Relaxed structures from a DFT study of a neutral P atom on As's site in clean GaAs(001)-c(4×4)β

They can include metastable forms and reference structures, such as a clean host or a free molecule. Learned potentials proposed many of the starting structures, and made any amorphous part.

A slab (As61Ga48H12P), relaxed in r2SCAN+rVV10 with the first 28 atoms held:
122
Lattice="11.2954 0 0 0 11.2954 0 0 0 32.5" pbc="T T F"
H 3.413 0.589 6
H 9.061 0.589 6
H 5.058 2.235 6
H 10.706 2.235 6
H 0.589 3.413 6
H 6.237 3.413 6
H 3.413 6.237 6
H 9.061 6.237 6
H 5.058 7.882 6
H 10.706 7.882 6
H 0.589 9.061 6
H 6.237 9.061 6
As 4.236 1.412 6.994
As 9.883 1.412 6.994
As 1.412 4.236 6.994
As 7.06 4.236 6.994
As 4.236 7.06 6.994
As 9.883 7.06 6.994
As 1.412 9.883 6.994
As 7.06 9.883 6.994
Ga 0 0 8.406
Ga 5.648 0 8.406
Ga 2.824 2.824 8.406
Ga 8.472 2.824 8.406
Ga 0 5.648 8.406
Ga 5.648 5.648 8.406
Ga 2.824 8.472 8.406
Ga 8.472 8.472 8.406
As 1.423 1.374 9.816
As 7.07 1.373 9.819
As 4.197 4.246 9.821
As 9.845 4.247 9.814
As 1.423 7.021 9.819
As 7.071 7.021 9.813
As 4.197 9.895 9.814
As 9.845 9.894 9.822
Ga 5.61 2.784 11.203
Ga 11.257 2.787 11.194
Ga 5.61 8.434 11.19
Ga 11.259 8.433 11.203
Ga 2.748 5.574 11.269
Ga 8.397 5.574 11.256
Ga 2.75 11.221 11.259
Ga 8.397 11.223 11.269
As 4.189 1.36 12.622
As 9.84 1.374 12.622
As 4.196 7.02 12.617
As 9.834 7.01 12.618
As 1.338 4.167 12.666
As 6.998 4.175 12.662
As 1.353 9.819 12.666
As 6.988 9.812 12.662
Ga 8.421 8.404 14.05
Ga 11.24 11.256 14.05
Ga 2.772 2.756 14.05
Ga 8.432 2.775 14.057
Ga 5.593 5.609 14.05
Ga 11.222 5.597 14.057
Ga 2.792 8.415 14.057
Ga 5.58 11.238 14.057
As 7.009 1.356 15.443
As 4.18 4.187 15.441
As 1.362 7.002 15.444
As 9.826 9.833 15.442
As 1.361 1.355 15.477
As 9.823 4.189 15.497
As 7.01 7.003 15.48
As 4.183 9.829 15.497
Ga 5.587 2.765 16.841
Ga 11.253 8.429 16.841
Ga 8.423 11.248 16.849
Ga 11.247 2.767 16.9
Ga 2.759 5.581 16.85
Ga 8.405 5.602 16.918
Ga 5.607 8.411 16.909
Ga 2.761 11.242 16.909
As 9.832 1.325 18.291
As 4.179 1.391 18.288
As 6.977 4.145 18.287
As 1.389 4.177 18.295
As 4.148 6.98 18.28
As 9.869 7.034 18.281
As 1.323 9.829 18.298
As 7.032 9.866 18.288
Ga 8.41 2.738 19.683
Ga 5.506 5.509 19.682
Ga 11.273 5.601 19.684
Ga 2.741 8.408 19.683
Ga 8.509 8.506 19.68
Ga 5.598 11.275 19.683
Ga 2.764 2.761 19.756
Ga 11.24 11.243 19.76
As 7.009 7.009 20.862
As 9.899 4.112 21.026
As 4.111 9.899 21.026
As 1.355 1.354 21.161
As 7.002 1.361 21.157
As 1.363 7.001 21.157
As 4.142 4.142 21.257
As 9.866 9.866 21.271
Ga 8.421 5.595 22.185
Ga 5.597 8.424 22.184
Ga 11.241 2.767 22.601
Ga 2.766 11.24 22.602
Ga 8.515 0.147 22.656
Ga 5.481 2.574 22.654
Ga 2.574 5.48 22.656
Ga 0.147 8.515 22.656
As 7.037 4.355 23.733
As 9.695 6.94 23.74
As 4.356 7.037 23.731
As 6.94 9.696 23.742
As 4.089 1.262 24.196
As 9.891 1.475 24.197
As 1.262 4.09 24.197
As 1.474 9.889 24.197
P 6.112 6.113 25.063
As 7.842 7.841 25.168
As 8.768 3.412 25.265
As 10.62 5.219 25.264
As 3.411 8.765 25.264
As 5.216 10.619 25.265

A slab (As61Ga48H12P), relaxed in r2SCAN+rVV10 with the first 28 atoms held:
122
Lattice="11.2954 0 0 0 11.2954 0 0 0 32.5" pbc="T T F"
H 3.413 0.589 6
H 9.061 0.589 6
H 5.058 2.235 6
H 10.706 2.235 6
H 0.589 3.413 6
H 6.237 3.413 6
H 3.413 6.237 6
H 9.061 6.237 6
H 5.058 7.882 6
H 10.706 7.882 6
H 0.589 9.061 6
H 6.237 9.061 6
As 4.236 1.412 6.994
As 9.883 1.412 6.994
As 1.412 4.236 6.994
As 7.06 4.236 6.994
As 4.236 7.06 6.994
As 9.883 7.06 6.994
As 1.412 9.883 6.994
As 7.06 9.883 6.994
Ga 0 0 8.406
Ga 5.648 0 8.406
Ga 2.824 2.824 8.406
Ga 8.472 2.824 8.406
Ga 0 5.648 8.406
Ga 5.648 5.648 8.406
Ga 2.824 8.472 8.406
Ga 8.472 8.472 8.406
As 1.423 1.373 9.816
As 7.07 1.373 9.819
As 4.197 4.246 9.822
As 9.845 4.247 9.814
As 1.423 7.021 9.819
As 7.07 7.021 9.814
As 4.197 9.895 9.814
As 9.845 9.894 9.822
Ga 5.61 2.784 11.203
Ga 11.257 2.787 11.193
Ga 5.61 8.434 11.19
Ga 11.259 8.433 11.203
Ga 2.748 5.574 11.269
Ga 8.397 5.573 11.256
Ga 2.75 11.22 11.259
Ga 8.396 11.223 11.269
As 4.189 1.36 12.621
As 9.84 1.375 12.621
As 4.195 7.02 12.618
As 9.834 7.009 12.618
As 1.338 4.167 12.665
As 6.999 4.174 12.662
As 1.352 9.818 12.665
As 6.987 9.812 12.662
Ga 2.773 2.756 14.049
Ga 5.592 5.608 14.049
Ga 8.421 8.405 14.049
Ga 11.24 11.257 14.048
Ga 8.433 2.775 14.059
Ga 11.221 5.596 14.058
Ga 2.791 8.416 14.058
Ga 5.58 11.238 14.058
As 7.009 1.356 15.445
As 4.18 4.185 15.441
As 1.361 7.002 15.445
As 9.827 9.834 15.44
As 1.362 1.354 15.474
As 9.824 4.189 15.5
As 7.01 7.002 15.477
As 4.182 9.83 15.498
Ga 5.586 2.764 16.843
Ga 2.76 5.581 16.849
Ga 11.252 8.43 16.841
Ga 8.424 11.247 16.849
Ga 11.252 2.766 16.901
Ga 8.403 5.603 16.917
Ga 5.607 8.408 16.907
Ga 2.759 11.244 16.909
As 9.834 1.325 18.29
As 4.178 1.391 18.291
As 6.975 4.147 18.287
As 1.394 4.176 18.297
As 4.148 6.978 18.28
As 9.864 7.038 18.281
As 1.323 9.828 18.298
As 7.032 9.862 18.285
Ga 8.413 2.742 19.677
Ga 5.503 5.507 19.687
Ga 11.271 5.603 19.674
Ga 2.744 8.409 19.683
Ga 8.505 8.508 19.688
Ga 5.595 11.266 19.677
Ga 2.772 2.767 19.765
Ga 11.24 11.24 19.76
As 7.001 7.011 20.869
As 9.899 4.118 21.019
As 4.115 9.894 21.032
As 7.003 1.355 21.138
As 1.359 7.001 21.148
As 1.357 1.352 21.156
As 4.148 4.146 21.276
As 9.865 9.868 21.278
Ga 8.422 5.604 22.183
Ga 5.591 8.414 22.208
Ga 11.241 2.765 22.587
Ga 2.768 11.242 22.599
Ga 8.509 0.156 22.653
Ga 5.5 2.559 22.651
Ga 2.556 5.484 22.659
Ga 0.153 8.513 22.653
As 7.105 4.292 23.729
As 9.703 6.936 23.743
As 4.313 7.052 23.748
As 6.943 9.702 23.748
As 4.096 1.263 24.191
As 9.86 1.52 24.196
As 1.252 4.078 24.195
As 1.457 9.91 24.191
P 8.787 3.409 25.143
As 10.549 5.141 25.245
As 6.115 6.079 25.188
As 7.915 7.906 25.19
As 3.388 8.789 25.269
As 5.214 10.624 25.269

A slab (As61Ga48H12P), relaxed in r2SCAN+rVV10 with the first 28 atoms held:
122
Lattice="11.2954 0 0 0 11.2954 0 0 0 32.5" pbc="T T F"
H 3.413 0.589 6
H 9.061 0.589 6
H 5.058 2.235 6
H 10.706 2.235 6
H 0.589 3.413 6
H 6.237 3.413 6
H 3.413 6.237 6
H 9.061 6.237 6
H 5.058 7.882 6
H 10.706 7.882 6
H 0.589 9.061 6
H 6.237 9.061 6
As 4.236 1.412 6.994
As 9.883 1.412 6.994
As 1.412 4.236 6.994
As 7.06 4.236 6.994
As 4.236 7.06 6.994
As 9.883 7.06 6.994
As 1.412 9.883 6.994
As 7.06 9.883 6.994
Ga 0 0 8.406
Ga 5.648 0 8.406
Ga 2.824 2.824 8.406
Ga 8.472 2.824 8.406
Ga 0 5.648 8.406
Ga 5.648 5.648 8.406
Ga 2.824 8.472 8.406
Ga 8.472 8.472 8.406
As 1.423 1.374 9.816
As 7.07 1.373 9.819
As 4.197 4.246 9.822
As 9.845 4.247 9.814
As 1.423 7.021 9.819
As 7.07 7.021 9.813
As 4.197 9.895 9.814
As 9.845 9.894 9.821
Ga 5.611 2.785 11.203
Ga 11.257 2.787 11.193
Ga 5.61 8.434 11.19
Ga 11.259 8.433 11.203
Ga 2.748 5.574 11.268
Ga 8.397 5.573 11.257
Ga 2.75 11.221 11.26
Ga 8.397 11.223 11.269
As 4.189 1.36 12.621
As 9.84 1.374 12.621
As 4.195 7.02 12.617
As 9.834 7.009 12.618
As 1.338 4.167 12.665
As 6.998 4.174 12.664
As 1.353 9.819 12.666
As 6.988 9.812 12.661
Ga 2.773 2.757 14.049
Ga 8.421 8.404 14.048
Ga 11.24 11.257 14.049
Ga 8.433 2.774 14.059
Ga 5.591 5.609 14.05
Ga 11.221 5.597 14.057
Ga 2.792 8.415 14.058
Ga 5.581 11.238 14.057
As 7.01 1.354 15.446
As 4.178 4.187 15.442
As 1.361 7.002 15.444
As 9.826 9.832 15.44
As 1.363 1.356 15.475
As 9.825 4.188 15.498
As 7.009 7.004 15.478
As 4.183 9.831 15.497
Ga 5.586 2.765 16.841
Ga 11.252 8.429 16.841
Ga 11.253 2.768 16.901
Ga 2.757 5.581 16.852
Ga 8.402 5.6 16.914
Ga 5.609 8.413 16.909
Ga 2.762 11.244 16.908
Ga 8.424 11.244 16.851
As 9.837 1.324 18.287
As 4.178 1.392 18.29
As 6.975 4.145 18.286
As 1.391 4.178 18.304
As 4.148 6.982 18.278
As 9.863 7.034 18.277
As 1.324 9.83 18.295
As 7.032 9.864 18.293
Ga 8.413 2.735 19.674
Ga 5.502 5.51 19.681
Ga 11.262 5.601 19.681
Ga 2.743 8.411 19.681
Ga 8.506 8.498 19.685
Ga 5.597 11.276 19.685
Ga 2.774 2.766 19.766
Ga 11.245 11.244 19.758
As 7.005 7 20.869
As 9.889 4.112 21.024
As 4.114 9.899 21.029
As 7.006 1.365 21.147
As 1.356 7.004 21.145
As 1.358 1.356 21.162
As 4.151 4.148 21.271
As 9.868 9.865 21.264
Ga 8.389 5.564 22.2
Ga 5.591 8.412 22.191
Ga 8.511 0.141 22.64
Ga 11.23 2.762 22.594
Ga 2.555 5.483 22.648
Ga 0.153 8.521 22.648
Ga 2.785 11.258 22.603
Ga 5.551 2.626 22.671
P 7.083 4.339 23.702
As 9.695 6.935 23.721
As 4.309 7.047 23.724
As 6.948 9.687 23.736
As 4.132 1.281 24.186
As 9.868 1.475 24.186
As 1.243 4.091 24.193
As 1.472 9.911 24.19
As 6.126 6.014 25.116
As 8.698 3.42 25.19
As 10.587 5.208 25.25
As 7.904 7.874 25.171
As 3.407 8.786 25.262
As 5.231 10.625 25.259

A slab (As61Ga48H12P), relaxed in r2SCAN+rVV10 with the first 28 atoms held:
122
Lattice="11.2954 0 0 0 11.2954 0 0 0 32.5" pbc="T T F"
H 3.413 0.589 6
H 9.061 0.589 6
H 5.058 2.235 6
H 10.706 2.235 6
H 0.589 3.413 6
H 6.237 3.413 6
H 3.413 6.237 6
H 9.061 6.237 6
H 5.058 7.882 6
H 10.706 7.882 6
H 0.589 9.061 6
H 6.237 9.061 6
As 4.236 1.412 6.994
As 9.883 1.412 6.994
As 1.412 4.236 6.994
As 7.06 4.236 6.994
As 4.236 7.06 6.994
As 9.883 7.06 6.994
As 1.412 9.883 6.994
As 7.06 9.883 6.994
Ga 0 0 8.406
Ga 5.648 0 8.406
Ga 2.824 2.824 8.406
Ga 8.472 2.824 8.406
Ga 0 5.648 8.406
Ga 5.648 5.648 8.406
Ga 2.824 8.472 8.406
Ga 8.472 8.472 8.406
As 1.423 1.374 9.816
As 7.07 1.373 9.819
As 4.197 4.246 9.822
As 9.845 4.247 9.814
As 1.423 7.021 9.819
As 7.07 7.021 9.813
As 4.197 9.895 9.814
As 9.845 9.894 9.822
Ga 5.61 2.784 11.203
Ga 11.257 2.787 11.193
Ga 5.61 8.434 11.19
Ga 11.259 8.433 11.203
Ga 2.748 5.574 11.269
Ga 8.397 5.573 11.257
Ga 2.75 11.221 11.259
Ga 8.397 11.223 11.269
As 4.189 1.359 12.622
As 9.84 1.374 12.621
As 4.195 7.02 12.618
As 9.834 7.009 12.618
As 1.338 4.167 12.665
As 6.998 4.174 12.662
As 1.352 9.819 12.666
As 6.988 9.812 12.662
Ga 2.773 2.756 14.049
Ga 5.591 5.608 14.049
Ga 8.421 8.404 14.049
Ga 11.24 11.257 14.05
Ga 8.432 2.774 14.058
Ga 11.221 5.597 14.058
Ga 2.791 8.416 14.058
Ga 5.581 11.237 14.059
As 7.01 1.355 15.445
As 4.179 4.186 15.441
As 1.361 7.004 15.444
As 9.826 9.833 15.441
As 1.362 1.356 15.476
As 9.823 4.189 15.497
As 7.009 7.002 15.477
As 4.183 9.829 15.498
Ga 5.588 2.765 16.841
Ga 2.758 5.581 16.849
Ga 11.251 8.429 16.842
Ga 11.248 2.768 16.901
Ga 8.403 5.601 16.916
Ga 5.607 8.406 16.909
Ga 2.763 11.245 16.908
Ga 8.425 11.246 16.851
As 9.833 1.327 18.292
As 4.18 1.395 18.29
As 6.977 4.146 18.288
As 1.385 4.183 18.297
As 4.15 6.972 18.282
As 9.863 7.034 18.281
As 1.325 9.83 18.294
As 7.033 9.86 18.286
Ga 8.412 2.742 19.683
Ga 5.507 5.503 19.693
Ga 11.263 5.602 19.686
Ga 2.742 8.404 19.675
Ga 8.503 8.499 19.687
Ga 5.6 11.27 19.677
Ga 2.769 2.774 19.755
Ga 11.245 11.244 19.756
As 7.004 7.002 20.878
As 9.894 4.115 21.035
As 4.114 9.892 21.014
As 7.005 1.357 21.147
As 1.36 1.366 21.151
As 1.357 7.007 21.151
As 4.14 4.144 21.278
As 9.868 9.867 21.261
Ga 8.406 5.584 22.208
Ga 5.593 8.423 22.196
Ga 8.522 0.147 22.646
Ga 11.248 2.769 22.602
Ga 0.151 8.528 22.649
Ga 2.781 11.256 22.577
Ga 5.473 2.543 22.652
Ga 2.563 5.498 22.662
As 9.697 6.949 23.738
As 4.299 7.09 23.747
As 6.946 9.715 23.728
As 7.046 4.298 23.75
P 4.136 1.197 24.057
As 9.915 1.451 24.189
As 1.259 4.1 24.201
As 1.454 9.95 24.179
As 6.09 6.114 25.191
As 7.904 7.923 25.185
As 5.194 10.735 25.194
As 8.791 3.383 25.266
As 10.617 5.221 25.266
As 3.395 8.854 25.257

A slab (As61Ga48H12P), relaxed in r2SCAN+rVV10 with the first 28 atoms held:
122
Lattice="11.2954 0 0 0 11.2954 0 0 0 32.5" pbc="T T F"
H 3.413 0.589 6
H 9.061 0.589 6
H 5.058 2.235 6
H 10.706 2.235 6
H 0.589 3.413 6
H 6.237 3.413 6
H 3.413 6.237 6
H 9.061 6.237 6
H 5.058 7.882 6
H 10.706 7.882 6
H 0.589 9.061 6
H 6.237 9.061 6
As 4.236 1.412 6.994
As 9.883 1.412 6.994
As 1.412 4.236 6.994
As 7.06 4.236 6.994
As 4.236 7.06 6.994
As 9.883 7.06 6.994
As 1.412 9.883 6.994
As 7.06 9.883 6.994
Ga 0 0 8.406
Ga 5.648 0 8.406
Ga 2.824 2.824 8.406
Ga 8.472 2.824 8.406
Ga 0 5.648 8.406
Ga 5.648 5.648 8.406
Ga 2.824 8.472 8.406
Ga 8.472 8.472 8.406
As 1.422 1.374 9.816
As 7.07 1.373 9.819
As 4.197 4.246 9.821
As 9.845 4.247 9.814
As 1.423 7.021 9.819
As 7.07 7.021 9.815
As 4.197 9.895 9.814
As 9.845 9.894 9.821
Ga 5.61 2.784 11.202
Ga 11.256 2.787 11.194
Ga 5.609 8.435 11.192
Ga 11.259 8.433 11.202
Ga 2.748 5.574 11.268
Ga 8.398 5.573 11.258
Ga 2.75 11.22 11.26
Ga 8.396 11.222 11.268
As 4.19 1.361 12.621
As 9.839 1.373 12.621
As 4.193 7.02 12.618
As 9.836 7.009 12.619
As 1.339 4.168 12.665
As 6.998 4.172 12.663
As 1.351 9.818 12.665
As 6.987 9.814 12.663
Ga 2.773 2.757 14.048
Ga 5.592 5.609 14.047
Ga 8.421 8.404 14.047
Ga 11.239 11.256 14.048
Ga 8.431 2.771 14.059
Ga 11.225 5.598 14.059
Ga 2.787 8.414 14.059
Ga 5.581 11.242 14.059
As 4.18 4.187 15.44
As 9.825 9.832 15.44
As 1.362 1.355 15.472
As 7.009 1.355 15.454
As 9.825 4.188 15.493
As 1.361 7.003 15.454
As 7.009 7.003 15.474
As 4.181 9.831 15.493
Ga 5.586 2.773 16.847
Ga 11.244 8.43 16.848
Ga 11.249 2.767 16.895
Ga 2.767 5.581 16.856
Ga 8.405 5.599 16.91
Ga 5.605 8.411 16.901
Ga 2.761 11.244 16.904
Ga 8.423 11.238 16.856
As 9.833 1.327 18.285
As 4.18 1.391 18.285
As 1.388 4.178 18.292
As 6.978 4.158 18.291
As 4.161 6.981 18.284
As 9.852 7.032 18.285
As 1.324 9.83 18.292
As 7.029 9.849 18.291
Ga 8.413 2.743 19.674
Ga 2.774 2.771 19.749
Ga 5.549 5.551 19.706
Ga 11.265 5.599 19.674
Ga 2.746 8.41 19.674
Ga 8.461 8.459 19.706
Ga 11.235 11.238 19.75
Ga 5.597 11.267 19.673
P 7.005 7.005 20.869
As 9.881 4.13 21.023
As 4.129 9.881 21.023
As 1.358 1.357 21.143
As 7.006 1.357 21.137
As 1.358 7.004 21.137
As 4.158 4.158 21.25
As 9.852 9.853 21.25
Ga 8.377 5.63 22.152
Ga 5.632 8.38 22.151
Ga 8.52 0.145 22.635
Ga 5.49 2.569 22.634
Ga 11.239 2.771 22.582
Ga 2.57 5.488 22.635
Ga 0.145 8.52 22.635
Ga 2.77 11.238 22.582
As 7.06 4.319 23.708
As 9.69 6.949 23.706
As 4.32 7.06 23.705
As 6.95 9.691 23.708
As 4.096 1.261 24.174
As 9.913 1.454 24.174
As 1.261 4.096 24.175
As 1.454 9.912 24.174
As 8.788 3.395 25.228
As 10.617 5.225 25.229
As 6.097 6.099 25.171
As 7.913 7.912 25.171
As 3.394 8.784 25.228
As 5.223 10.615 25.228

A slab (As61Ga48H12P), relaxed in r2SCAN+rVV10 with the first 28 atoms held:
122
Lattice="11.2954 0 0 0 11.2954 0 0 0 32.5" pbc="T T F"
H 3.413 0.589 6
H 9.061 0.589 6
H 5.058 2.235 6
H 10.706 2.235 6
H 0.589 3.413 6
H 6.237 3.413 6
H 3.413 6.237 6
H 9.061 6.237 6
H 5.058 7.882 6
H 10.706 7.882 6
H 0.589 9.061 6
H 6.237 9.061 6
As 4.236 1.412 6.994
As 9.883 1.412 6.994
As 1.412 4.236 6.994
As 7.06 4.236 6.994
As 4.236 7.06 6.994
As 9.883 7.06 6.994
As 1.412 9.883 6.994
As 7.06 9.883 6.994
Ga 0 0 8.406
Ga 5.648 0 8.406
Ga 2.824 2.824 8.406
Ga 8.472 2.824 8.406
Ga 0 5.648 8.406
Ga 5.648 5.648 8.406
Ga 2.824 8.472 8.406
Ga 8.472 8.472 8.406
As 1.423 1.374 9.816
As 7.071 1.373 9.819
As 4.197 4.246 9.823
As 9.845 4.247 9.813
As 1.423 7.021 9.819
As 7.07 7.021 9.813
As 4.197 9.895 9.813
As 9.845 9.894 9.822
Ga 5.611 2.783 11.204
Ga 11.257 2.787 11.193
Ga 5.609 8.434 11.19
Ga 11.259 8.433 11.203
Ga 2.747 5.575 11.27
Ga 8.397 5.573 11.256
Ga 2.75 11.221 11.259
Ga 8.397 11.223 11.269
As 4.189 1.358 12.622
As 9.841 1.375 12.621
As 4.195 7.021 12.618
As 9.834 7.009 12.618
As 1.337 4.168 12.666
As 7 4.174 12.663
As 1.353 9.819 12.665
As 6.987 9.812 12.661
Ga 2.773 2.757 14.048
Ga 5.591 5.608 14.047
Ga 8.42 8.404 14.048
Ga 11.24 11.257 14.048
Ga 8.435 2.775 14.059
Ga 11.219 5.596 14.059
Ga 2.792 8.418 14.059
Ga 5.579 11.235 14.059
As 7.009 1.355 15.441
As 4.179 4.186 15.439
As 1.362 7.003 15.442
As 9.826 9.833 15.438
As 1.363 1.356 15.473
As 9.823 4.189 15.505
As 7.009 7.002 15.476
As 4.183 9.829 15.505
Ga 5.589 2.765 16.839
Ga 2.759 5.583 16.848
Ga 11.251 8.428 16.837
Ga 8.423 11.245 16.845
Ga 11.256 2.767 16.904
Ga 8.396 5.602 16.921
Ga 5.608 8.401 16.912
Ga 2.761 11.25 16.912
As 9.831 1.327 18.283
As 4.181 1.403 18.293
As 6.964 4.148 18.293
As 1.4 4.178 18.301
As 4.151 6.966 18.287
As 9.864 7.033 18.276
As 1.324 9.829 18.29
As 7.031 9.862 18.283
Ga 8.41 2.74 19.672
Ga 5.471 5.473 19.714
Ga 11.27 5.601 19.674
Ga 2.743 8.408 19.673
Ga 8.499 8.497 19.677
Ga 11.242 11.245 19.745
Ga 5.599 11.273 19.674
Ga 2.802 2.798 19.779
As 6.994 6.993 20.861
As 9.897 4.114 21.019
As 4.113 9.898 21.019
As 1.366 1.365 21.134
As 6.995 1.369 21.139
As 1.371 6.994 21.14
P 4.143 4.142 21.237
As 9.865 9.865 21.256
Ga 8.418 5.595 22.186
Ga 5.598 8.421 22.185
Ga 8.513 0.154 22.639
Ga 5.45 2.612 22.59
Ga 11.249 2.759 22.578
Ga 2.613 5.449 22.591
Ga 0.154 8.512 22.639
Ga 2.758 11.247 22.579
As 7.057 4.312 23.717
As 9.708 6.945 23.724
As 4.314 7.057 23.713
As 6.946 9.708 23.726
As 4.082 1.288 24.153
As 9.919 1.449 24.174
As 1.288 4.082 24.154
As 1.449 9.917 24.174
As 8.798 3.386 25.234
As 10.646 5.208 25.23
As 6.103 6.104 25.169
As 7.916 7.914 25.175
As 3.385 8.794 25.234
As 5.205 10.644 25.23

A slab (As61Ga48H12P), relaxed in r2SCAN+rVV10 with the first 28 atoms held:
122
Lattice="11.2954 0 0 0 11.2954 0 0 0 32.5" pbc="T T F"
H 3.413 0.589 6
H 9.061 0.589 6
H 5.058 2.235 6
H 10.706 2.235 6
H 0.589 3.413 6
H 6.237 3.413 6
H 3.413 6.237 6
H 9.061 6.237 6
H 5.058 7.882 6
H 10.706 7.882 6
H 0.589 9.061 6
H 6.237 9.061 6
As 4.236 1.412 6.994
As 9.883 1.412 6.994
As 1.412 4.236 6.994
As 7.06 4.236 6.994
As 4.236 7.06 6.994
As 9.883 7.06 6.994
As 1.412 9.883 6.994
As 7.06 9.883 6.994
Ga 0 0 8.406
Ga 5.648 0 8.406
Ga 2.824 2.824 8.406
Ga 8.472 2.824 8.406
Ga 0 5.648 8.406
Ga 5.648 5.648 8.406
Ga 2.824 8.472 8.406
Ga 8.472 8.472 8.406
As 1.423 1.373 9.816
As 7.07 1.373 9.819
As 4.197 4.246 9.821
As 9.845 4.247 9.815
As 1.423 7.021 9.819
As 7.071 7.021 9.813
As 4.197 9.895 9.815
As 9.845 9.894 9.821
Ga 5.61 2.784 11.202
Ga 11.258 2.786 11.194
Ga 5.61 8.433 11.19
Ga 11.259 8.433 11.202
Ga 2.748 5.573 11.268
Ga 8.396 5.574 11.258
Ga 2.75 11.221 11.26
Ga 8.397 11.223 11.268
As 4.189 1.361 12.622
As 9.841 1.372 12.622
As 4.195 7.019 12.617
As 9.834 7.011 12.619
As 1.34 4.167 12.666
As 6.996 4.174 12.663
As 1.351 9.818 12.665
As 6.989 9.812 12.661
Ga 2.776 2.758 14.052
Ga 8.433 2.775 14.056
Ga 5.588 5.608 14.051
Ga 11.221 5.596 14.056
Ga 2.791 8.415 14.056
Ga 8.422 8.408 14.051
Ga 5.581 11.238 14.056
Ga 11.238 11.253 14.052
As 7.011 1.355 15.442
As 1.361 7.001 15.442
As 1.362 1.354 15.472
As 4.178 4.187 15.45
As 9.824 4.189 15.494
As 7.009 7.003 15.474
As 4.183 9.829 15.493
As 9.825 9.834 15.451
Ga 5.595 2.764 16.844
Ga 11.252 8.421 16.845
Ga 11.251 2.766 16.896
Ga 2.751 5.583 16.857
Ga 8.402 5.603 16.911
Ga 5.607 8.409 16.904
Ga 2.763 11.242 16.903
Ga 8.421 11.254 16.857
As 9.834 1.337 18.295
As 4.182 1.39 18.283
As 6.987 4.147 18.289
As 1.378 4.177 18.302
As 4.15 6.98 18.279
As 9.864 7.023 18.283
As 1.325 9.828 18.29
As 7.031 9.86 18.285
Ga 2.771 2.764 19.747
Ga 8.446 2.776 19.701
Ga 5.51 5.509 19.679
Ga 11.232 5.566 19.701
Ga 2.739 8.406 19.677
Ga 8.504 8.498 19.679
Ga 11.243 11.242 19.747
Ga 5.601 11.274 19.676
As 7.018 6.993 20.872
P 9.877 4.133 20.998
As 4.109 9.901 21.026
As 1.346 1.369 21.14
As 7.017 1.367 21.135
As 1.347 6.993 21.135
As 4.148 4.143 21.256
As 9.867 9.863 21.256
Ga 8.452 5.556 22.161
Ga 5.597 8.416 22.186
Ga 11.192 2.818 22.506
Ga 8.518 0.147 22.637
Ga 5.495 2.562 22.638
Ga 2.568 5.491 22.637
Ga 0.152 8.515 22.638
Ga 2.753 11.255 22.594
As 7.082 4.295 23.714
As 9.714 6.927 23.712
As 4.31 7.062 23.724
As 6.948 9.701 23.726
As 9.935 1.474 24.132
As 1.241 4.075 24.133
As 4.098 1.265 24.183
As 1.45 9.911 24.184
As 8.805 3.375 25.245
As 10.636 5.208 25.245
As 6.113 6.087 25.155
As 7.925 7.896 25.156
As 3.388 8.789 25.251
As 5.217 10.621 25.251
